Relaxed surfaces of LaNi5 (P6/mmm)

Miller indices refer to the conventional cell with roughly a = 5.0 Å, c = 4.0 Å. A slab's termination, or an adsorbate's site, needn't be the most stable one. Unless it was free, the lattice is the bulk crystal's, which may come from another functional.

A (10-10) slab (2 La and 10 Ni atoms, net moment 3.6 μB), relaxed in RPBE with the first 6 atoms held:
12
Lattice="4.0231 0 0 0 5.0535 0 0 0 22.934" pbc="T T F"
La 0 0 6.654
Ni 2.012 2.527 6.677
Ni 0 2.527 7.99
Ni 2.012 1.263 8.758
Ni 2.012 3.79 8.758
Ni 0 0 9.488
La 0 2.527 10.949
Ni 2.012 0 10.973
Ni 0 0 12.748
Ni 2.012 1.287 13.073
Ni 2.012 3.766 13.073
Ni 0 2.527 13.64

A (10-10) slab with H added as an adsorbate (1 H, 4 La and 20 Ni atoms, net moment 7.1 μB), relaxed in RPBE with the first 12 atoms held:
25
Lattice="4.0231 5.0535 0 -4.0231 5.0535 0 0 0 22.934" pbc="T T F"
Ni 0 2.527 6.797
Ni 0 7.58 6.797
Ni -2.012 3.766 7.378
Ni 2.012 3.766 7.378
Ni -2.012 6.34 7.378
Ni 2.012 6.34 7.378
Ni 0 0 7.688
Ni 0 5.053 7.688
La 0 2.527 9.488
Ni -2.012 5.053 9.488
Ni 2.012 5.053 9.488
La 0 7.58 9.488
Ni -4.017 5.057 11.004
Ni -0.006 5.057 11.004
Ni 2.012 3.789 11.643
Ni -2.012 3.805 11.679
Ni 2.012 6.284 11.685
Ni -2.012 6.297 11.769
Ni -0.002 2.498 12.41
Ni 0.002 7.552 12.41
Ni -2.012 2.536 13.732
Ni 2.012 2.684 13.799
La 0.043 4.987 13.832
La -0.043 10.041 13.832
H 2.012 3.678 15.05

A (10-10) slab with H added as an adsorbate (1 H, 4 La and 20 Ni atoms, net moment 6.9 μB), relaxed in RPBE with the first 12 atoms held:
25
Lattice="4.0231 5.0535 0 -4.0231 5.0535 0 0 0 22.934" pbc="T T F"
Ni 0 2.527 6.797
Ni 0 7.58 6.797
Ni -2.012 3.766 7.378
Ni 2.012 3.766 7.378
Ni -2.012 6.34 7.378
Ni 2.012 6.34 7.378
Ni 0 0 7.688
Ni 0 5.053 7.688
La 0 2.527 9.488
Ni -2.012 5.053 9.488
Ni 2.012 5.053 9.488
La 0 7.58 9.488
Ni 0 0 11.005
Ni 0 5.053 11.005
Ni -2.012 3.817 11.683
Ni 2.012 3.798 11.701
Ni -2.012 6.309 11.701
Ni 2.012 6.29 11.683
Ni 0.001 2.527 12.409
Ni -0.001 7.58 12.409
Ni -2.012 2.527 13.727
La 0 0 13.831
Ni 2.012 2.527 13.811
La 0 5.053 13.831
H 2.012 2.527 15.35

A (10-10) slab with S added as an adsorbate (4 La, 20 Ni and 1 S atoms, net moment 6.9 μB), relaxed in RPBE with the first 12 atoms held:
25
Lattice="4.0231 5.0535 0 -4.0231 5.0535 0 0 0 22.934" pbc="T T F"
Ni 0 2.527 6.797
Ni 0 7.58 6.797
Ni -2.012 3.766 7.378
Ni 2.012 3.766 7.378
Ni -2.012 6.34 7.378
Ni 2.012 6.34 7.378
Ni 0 0 7.688
Ni 0 5.053 7.688
La 0 2.527 9.488
Ni -2.012 5.053 9.488
Ni 2.012 5.053 9.488
La 0 7.58 9.488
Ni 0 0.058 11
Ni 0 4.996 11
Ni -2.055 3.804 11.697
Ni 2.055 3.804 11.697
Ni -1.968 6.303 11.697
Ni 1.968 6.303 11.697
Ni 0 2.527 12.2
Ni 0 7.58 12.543
Ni -1.798 2.527 13.802
Ni 1.798 2.527 13.802
La 0 5.124 13.839
La 0 10.037 13.839
S 0 2.527 15.204

A (10-10) slab with S added as an adsorbate (4 La, 20 Ni and 1 S atoms, net moment 7.2 μB), relaxed in RPBE with the first 12 atoms held:
25
Lattice="4.0231 5.0535 0 -4.0231 5.0535 0 0 0 22.934" pbc="T T F"
Ni 0 2.527 6.797
Ni 0 7.58 6.797
Ni -2.012 3.766 7.378
Ni 2.012 3.766 7.378
Ni -2.012 6.34 7.378
Ni 2.012 6.34 7.378
Ni 0 0 7.688
Ni 0 5.053 7.688
La 0 2.527 9.488
Ni -2.012 5.053 9.488
Ni 2.012 5.053 9.488
La 0 7.58 9.488
Ni -0.001 5.044 11.026
Ni 0.001 10.098 11.026
Ni -2.012 3.791 11.708
Ni 2.012 3.808 11.695
Ni -2.012 6.29 11.663
Ni 2.012 6.305 11.662
Ni 0.001 2.534 12.388
Ni -0.001 7.588 12.388
Ni -2.012 7.497 13.709
Ni 2.012 7.5 13.775
La 0.015 5.05 13.927
La 4.008 5.05 13.927
S 2.012 6.311 15.58
